Relaxed structures from a DFT study of MoCl5 adsorbed on Mo(110) precovered with 6.2 O per nm²

They can include metastable forms and reference structures, such as a clean host or a free molecule. Learned potentials proposed many of the starting structures, and made any amorphous part.

A slab (Cl5Mo65O7), relaxed in rev-vdW-DF2 with the first 32 atoms held:
77
Lattice="10.9074 0 0 -3.6358 10.2836 0 0 0 25" pbc="T T F"
Mo 0 0 6
Mo 2.727 0 6
Mo 5.454 0 6
Mo 8.181 0 6
Mo -0.909 2.571 6
Mo 1.818 2.571 6
Mo 4.545 2.571 6
Mo 7.272 2.571 6
Mo -1.818 5.142 6
Mo 0.909 5.142 6
Mo 3.636 5.142 6
Mo 6.363 5.142 6
Mo -2.727 7.713 6
Mo 0 7.713 6
Mo 2.727 7.713 6
Mo 5.454 7.713 6
Mo 0.909 1.285 8.226
Mo 3.636 1.285 8.226
Mo 6.363 1.285 8.226
Mo 9.089 1.285 8.226
Mo 0 3.856 8.226
Mo 2.727 3.856 8.226
Mo 5.454 3.856 8.226
Mo 8.181 3.856 8.226
Mo -0.909 6.427 8.226
Mo 1.818 6.427 8.226
Mo 4.545 6.427 8.226
Mo 7.272 6.427 8.226
Mo -1.818 8.998 8.226
Mo 0.909 8.998 8.226
Mo 3.636 8.998 8.226
Mo 6.363 8.998 8.226
Mo 2.734 0.001 10.447
Mo 5.429 0.017 10.409
Mo 4.546 2.564 10.448
Mo 7.268 2.589 10.426
Mo -0.018 7.71 10.427
Mo 5.413 7.742 10.431
Mo 8.159 0.033 10.464
Mo 10.894 0.025 10.522
Mo -0.897 2.568 10.461
Mo 1.823 2.567 10.454
Mo -1.813 5.139 10.497
Mo 0.916 5.132 10.461
Mo 3.608 5.146 10.522
Mo 6.336 5.162 10.486
Mo 2.689 7.723 10.465
Mo 8.152 7.731 10.486
Mo 6.346 1.345 12.632
Mo 8.195 3.922 12.638
Mo -0.967 6.391 12.638
Mo 0.847 8.995 12.633
Mo 3.566 9.05 12.585
Mo 0.964 1.231 12.7
Mo 3.63 1.292 12.711
Mo 9.009 1.451 12.724
Mo 0.066 3.811 12.744
Mo 2.797 3.826 12.7
Mo 5.503 3.922 12.669
Mo 1.638 6.45 12.723
Mo 4.442 6.533 12.709
Mo 7.028 6.601 12.716
Mo -1.863 8.93 12.669
Mo 6.231 9.061 12.707
O -1.321 4.79 13.849
O 4.143 4.904 13.838
O 6.876 4.874 13.829
O -2.304 7.319 13.829
O -3.241 9.886 13.837
O -0.371 2.163 13.888
O 1.473 4.771 13.887
Mo 2.102 10.082 14.777
Cl 7.413 1.677 14.857
Cl 0.889 7.876 14.857
Cl 4.174 8.61 14.908
Cl 3.739 1.222 15.143
Cl 2.2 10.012 17.14

A slab (Cl5Mo65O7, net moment 0.6 μB), relaxed in rev-vdW-DF2 with the first 32 atoms held:
77
Lattice="10.9074 0 0 -3.6358 10.2836 0 0 0 25" pbc="T T F"
Mo 0 0 6
Mo 2.727 0 6
Mo 5.454 0 6
Mo 8.181 0 6
Mo -0.909 2.571 6
Mo 1.818 2.571 6
Mo 4.545 2.571 6
Mo 7.272 2.571 6
Mo -1.818 5.142 6
Mo 0.909 5.142 6
Mo 3.636 5.142 6
Mo 6.363 5.142 6
Mo -2.727 7.713 6
Mo 0 7.713 6
Mo 2.727 7.713 6
Mo 5.454 7.713 6
Mo 0.909 1.285 8.226
Mo 3.636 1.285 8.226
Mo 6.363 1.285 8.226
Mo 9.089 1.285 8.226
Mo 0 3.856 8.226
Mo 2.727 3.856 8.226
Mo 5.454 3.856 8.226
Mo 8.181 3.856 8.226
Mo -0.909 6.427 8.226
Mo 1.818 6.427 8.226
Mo 4.545 6.427 8.226
Mo 7.272 6.427 8.226
Mo -1.818 8.998 8.226
Mo 0.909 8.998 8.226
Mo 3.636 8.998 8.226
Mo 6.363 8.998 8.226
Mo 2.734 0.002 10.448
Mo 5.429 0.018 10.41
Mo 4.545 2.564 10.448
Mo 7.267 2.589 10.427
Mo -0.019 7.711 10.426
Mo 5.413 7.741 10.431
Mo 8.159 0.032 10.464
Mo 10.895 0.025 10.522
Mo -0.897 2.567 10.461
Mo 1.824 2.567 10.454
Mo -1.813 5.139 10.496
Mo 0.916 5.131 10.461
Mo 3.608 5.145 10.523
Mo 6.335 5.162 10.486
Mo 2.69 7.722 10.464
Mo 8.152 7.732 10.486
Mo 6.347 1.348 12.631
Mo 8.196 3.923 12.638
Mo -0.967 6.39 12.638
Mo 0.844 8.992 12.63
Mo 3.564 9.049 12.581
Mo 0.964 1.229 12.702
Mo 3.628 1.291 12.716
Mo 9.008 1.45 12.72
Mo 0.067 3.809 12.745
Mo 2.799 3.823 12.701
Mo 5.504 3.921 12.67
Mo 1.635 6.45 12.72
Mo 4.443 6.531 12.71
Mo 7.027 6.6 12.716
Mo -1.863 8.929 12.67
Mo 6.231 9.061 12.709
O -1.32 4.79 13.849
O 4.145 4.901 13.839
O 6.877 4.873 13.83
O -2.303 7.317 13.83
O -3.239 9.884 13.839
O -0.372 2.16 13.886
O 1.475 4.773 13.886
Mo 2.116 10.071 14.793
Cl 7.405 1.67 14.864
Cl 0.889 7.885 14.863
Cl 4.2 8.593 14.896
Cl 3.756 1.201 15.154
Cl 2.235 9.984 17.152

A slab (Cl5Mo65O7), relaxed in rev-vdW-DF2 with the first 32 atoms held:
77
Lattice="10.9074 0 0 -3.6358 10.2836 0 0 0 25" pbc="T T F"
Mo 0 0 6
Mo 2.727 0 6
Mo 5.454 0 6
Mo 8.181 0 6
Mo -0.909 2.571 6
Mo 1.818 2.571 6
Mo 4.545 2.571 6
Mo 7.272 2.571 6
Mo -1.818 5.142 6
Mo 0.909 5.142 6
Mo 3.636 5.142 6
Mo 6.363 5.142 6
Mo -2.727 7.713 6
Mo 0 7.713 6
Mo 2.727 7.713 6
Mo 5.454 7.713 6
Mo 0.909 1.285 8.226
Mo 3.636 1.285 8.226
Mo 6.363 1.285 8.226
Mo 9.089 1.285 8.226
Mo 0 3.856 8.226
Mo 2.727 3.856 8.226
Mo 5.454 3.856 8.226
Mo 8.181 3.856 8.226
Mo -0.909 6.427 8.226
Mo 1.818 6.427 8.226
Mo 4.545 6.427 8.226
Mo 7.272 6.427 8.226
Mo -1.818 8.998 8.226
Mo 0.909 8.998 8.226
Mo 3.636 8.998 8.226
Mo 6.363 8.998 8.226
Mo 4.573 2.584 10.422
Mo 0.004 7.712 10.443
Mo 2.732 7.704 10.444
Mo 8.165 7.707 10.436
Mo -0.886 10.269 10.413
Mo 5.46 0.009 10.472
Mo -0.873 2.54 10.481
Mo 1.85 2.538 10.452
Mo 7.305 2.54 10.467
Mo -1.797 5.129 10.492
Mo 0.929 5.136 10.496
Mo 3.632 5.132 10.476
Mo 6.353 5.144 10.485
Mo 5.43 7.715 10.476
Mo -3.613 10.255 10.483
Mo 4.565 10.25 10.506
Mo 3.709 1.314 12.633
Mo 2.834 3.842 12.638
Mo 5.609 3.878 12.631
Mo 7.251 6.37 12.63
Mo 0.896 8.946 12.632
Mo 1.064 1.219 12.668
Mo 6.372 1.325 12.66
Mo 0.184 3.706 12.743
Mo 8.263 3.809 12.653
Mo -0.953 6.359 12.656
Mo 1.744 6.422 12.691
Mo -1.781 8.919 12.652
Mo 3.613 9.035 12.693
Mo 9.205 1.263 12.753
Mo 4.471 6.497 12.771
Mo 6.457 8.941 12.771
O 7.72 0.411 13.84
O 0.389 5.432 13.846
O 3.111 5.407 13.847
O 8.55 5.449 13.831
O 9.558 2.912 13.88
O 5.853 5.456 13.853
O 4.95 8.13 13.899
Cl 4.787 1.598 14.85
Mo -0.811 10.231 14.773
Cl -2.875 8.658 14.866
Cl 1.08 8.629 15.029
Cl 1.039 1.584 15.08
Cl -0.805 10.169 17.142

A slab (Cl5Mo65O7), relaxed in rev-vdW-DF2 with the first 32 atoms held:
77
Lattice="10.9074 0 0 -3.6358 10.2836 0 0 0 25" pbc="T T F"
Mo 0 0 6
Mo 2.727 0 6
Mo 5.454 0 6
Mo 8.181 0 6
Mo -0.909 2.571 6
Mo 1.818 2.571 6
Mo 4.545 2.571 6
Mo 7.272 2.571 6
Mo -1.818 5.142 6
Mo 0.909 5.142 6
Mo 3.636 5.142 6
Mo 6.363 5.142 6
Mo -2.727 7.713 6
Mo 0 7.713 6
Mo 2.727 7.713 6
Mo 5.454 7.713 6
Mo 0.909 1.285 8.226
Mo 3.636 1.285 8.226
Mo 6.363 1.285 8.226
Mo 9.089 1.285 8.226
Mo 0 3.856 8.226
Mo 2.727 3.856 8.226
Mo 5.454 3.856 8.226
Mo 8.181 3.856 8.226
Mo -0.909 6.427 8.226
Mo 1.818 6.427 8.226
Mo 4.545 6.427 8.226
Mo 7.272 6.427 8.226
Mo -1.818 8.998 8.226
Mo 0.909 8.998 8.226
Mo 3.636 8.998 8.226
Mo 6.363 8.998 8.226
Mo 2.715 0.021 10.414
Mo 6.344 5.141 10.437
Mo 0.879 5.162 10.443
Mo -2.713 7.696 10.43
Mo 5.457 0.004 10.457
Mo 8.169 0.01 10.468
Mo 10.902 0.01 10.479
Mo 1.783 2.606 10.47
Mo 4.533 2.575 10.49
Mo 7.276 2.563 10.464
Mo 9.979 2.599 10.507
Mo 9.066 5.141 10.46
Mo 3.607 5.159 10.492
Mo -0.014 7.738 10.459
Mo 2.698 7.727 10.503
Mo 5.446 7.72 10.464
Mo 3.552 1.392 12.632
Mo -0.992 6.429 12.629
Mo -1.818 9.04 12.633
Mo 6.368 8.971 12.576
Mo 9.077 1.232 12.746
Mo 0.922 1.285 12.655
Mo 6.312 1.312 12.717
Mo -0.009 3.842 12.746
Mo 7.982 3.847 12.683
Mo 5.375 3.863 12.67
Mo 2.555 4.059 12.684
Mo 4.519 6.421 12.709
Mo 7.214 6.404 12.655
Mo 1.724 6.508 12.71
Mo 0.834 9.233 12.662
Mo 3.671 9.004 12.751
O 4.887 2.262 13.849
O -0.378 2.191 13.872
O 7.724 2.218 13.887
O 4.018 4.766 13.863
O 3.181 7.348 13.872
O 5.141 9.848 13.899
O 2.291 9.971 13.885
Cl -1.496 4.832 14.674
Mo -2.217 7.405 14.688
Cl 0.382 7.591 14.66
Cl -2.531 9.862 14.92
Cl 6.286 6.891 14.96
Cl -1.844 7.171 17.012

A slab (Cl5Mo65O7), relaxed in rev-vdW-DF2 with the first 32 atoms held:
77
Lattice="10.9074 0 0 -3.6358 10.2836 0 0 0 25" pbc="T T F"
Mo 0 0 6
Mo 2.727 0 6
Mo 5.454 0 6
Mo 8.181 0 6
Mo -0.909 2.571 6
Mo 1.818 2.571 6
Mo 4.545 2.571 6
Mo 7.272 2.571 6
Mo -1.818 5.142 6
Mo 0.909 5.142 6
Mo 3.636 5.142 6
Mo 6.363 5.142 6
Mo -2.727 7.713 6
Mo 0 7.713 6
Mo 2.727 7.713 6
Mo 5.454 7.713 6
Mo 0.909 1.285 8.226
Mo 3.636 1.285 8.226
Mo 6.363 1.285 8.226
Mo 9.089 1.285 8.226
Mo 0 3.856 8.226
Mo 2.727 3.856 8.226
Mo 5.454 3.856 8.226
Mo 8.181 3.856 8.226
Mo -0.909 6.427 8.226
Mo 1.818 6.427 8.226
Mo 4.545 6.427 8.226
Mo 7.272 6.427 8.226
Mo -1.818 8.998 8.226
Mo 0.909 8.998 8.226
Mo 3.636 8.998 8.226
Mo 6.363 8.998 8.226
Mo 5.438 0.001 10.429
Mo 4.579 2.564 10.441
Mo 0.006 7.707 10.444
Mo 8.162 7.694 10.446
Mo -0.889 10.274 10.414
Mo -0.875 2.544 10.496
Mo 1.866 2.54 10.472
Mo 7.29 2.546 10.473
Mo -1.804 5.131 10.486
Mo 0.926 5.136 10.495
Mo 3.64 5.145 10.479
Mo 6.355 5.142 10.497
Mo 2.736 7.711 10.452
Mo 5.461 7.714 10.476
Mo -3.59 10.253 10.468
Mo 4.558 10.261 10.469
Mo 5.564 3.883 12.648
Mo -1.809 8.883 12.648
Mo 0.878 8.985 12.604
Mo 3.576 9.04 12.58
Mo 1.148 1.191 12.729
Mo 9.31 1.242 12.65
Mo 3.75 1.304 12.704
Mo 6.475 1.316 12.652
Mo 2.879 3.827 12.658
Mo 8.283 3.811 12.727
Mo -0.95 6.316 12.66
Mo 7.263 6.339 12.689
Mo 1.73 6.399 12.704
Mo 6.33 9.024 12.73
Mo 0.182 3.708 12.751
Mo 4.472 6.463 12.759
O 9.626 2.821 13.87
O 6.853 2.881 13.861
O 0.393 5.395 13.864
O 3.088 5.402 13.857
O 8.597 5.443 13.896
O 5.815 5.471 13.887
O 4.827 8.166 13.856
Cl 7.736 8.325 14.673
Mo -0.895 9.954 14.818
Cl 1.198 8.507 14.963
Cl 4.351 1.424 15.066
Cl 0.948 1.259 15.164
Cl -1.098 9.378 17.085

A slab (Mo64O7), relaxed in rev-vdW-DF2 with the first 32 atoms held:
71
Lattice="10.9074 0 0 -3.6358 10.2836 0 0 0 25" pbc="T T F"
Mo 0 0 6
Mo 2.727 0 6
Mo 5.454 0 6
Mo 8.181 0 6
Mo -0.909 2.571 6
Mo 1.818 2.571 6
Mo 4.545 2.571 6
Mo 7.272 2.571 6
Mo -1.818 5.142 6
Mo 0.909 5.142 6
Mo 3.636 5.142 6
Mo 6.363 5.142 6
Mo -2.727 7.713 6
Mo 0 7.713 6
Mo 2.727 7.713 6
Mo 5.454 7.713 6
Mo 0.909 1.285 8.226
Mo 3.636 1.285 8.226
Mo 6.363 1.285 8.226
Mo 9.089 1.285 8.226
Mo 0 3.856 8.226
Mo 2.727 3.856 8.226
Mo 5.454 3.856 8.226
Mo 8.181 3.856 8.226
Mo -0.909 6.427 8.226
Mo 1.818 6.427 8.226
Mo 4.545 6.427 8.226
Mo 7.272 6.427 8.226
Mo -1.818 8.998 8.226
Mo 0.909 8.998 8.226
Mo 3.636 8.998 8.226
Mo 6.363 8.998 8.226
Mo 2.724 0.019 10.439
Mo 1.802 2.582 10.44
Mo 4.526 2.568 10.439
Mo 7.252 2.567 10.442
Mo -0.003 7.732 10.442
Mo 5.417 7.739 10.444
Mo -0.005 0.015 10.502
Mo 5.445 0.006 10.453
Mo 8.161 0.01 10.465
Mo -0.908 2.569 10.468
Mo -1.818 5.142 10.498
Mo 0.911 5.142 10.468
Mo 3.62 5.142 10.502
Mo 6.343 5.148 10.492
Mo 2.711 7.727 10.465
Mo 8.168 7.729 10.491
Mo 3.622 1.295 12.554
Mo 6.362 1.33 12.587
Mo 0.866 8.984 12.587
Mo 3.59 9.031 12.623
Mo 0.972 1.236 12.71
Mo 9.001 1.469 12.665
Mo 0.058 3.815 12.746
Mo 2.795 3.814 12.71
Mo 5.514 3.88 12.686
Mo 8.188 3.91 12.677
Mo -0.958 6.402 12.677
Mo 1.615 6.45 12.665
Mo 4.439 6.536 12.687
Mo 7.044 6.588 12.712
Mo -1.821 8.933 12.686
Mo 6.225 9.063 12.685
O 4.145 4.918 13.816
O 6.859 4.875 13.85
O -2.311 7.334 13.849
O -3.255 9.878 13.816
O -0.421 2.148 13.864
O -1.325 4.793 13.871
O 1.47 4.822 13.864
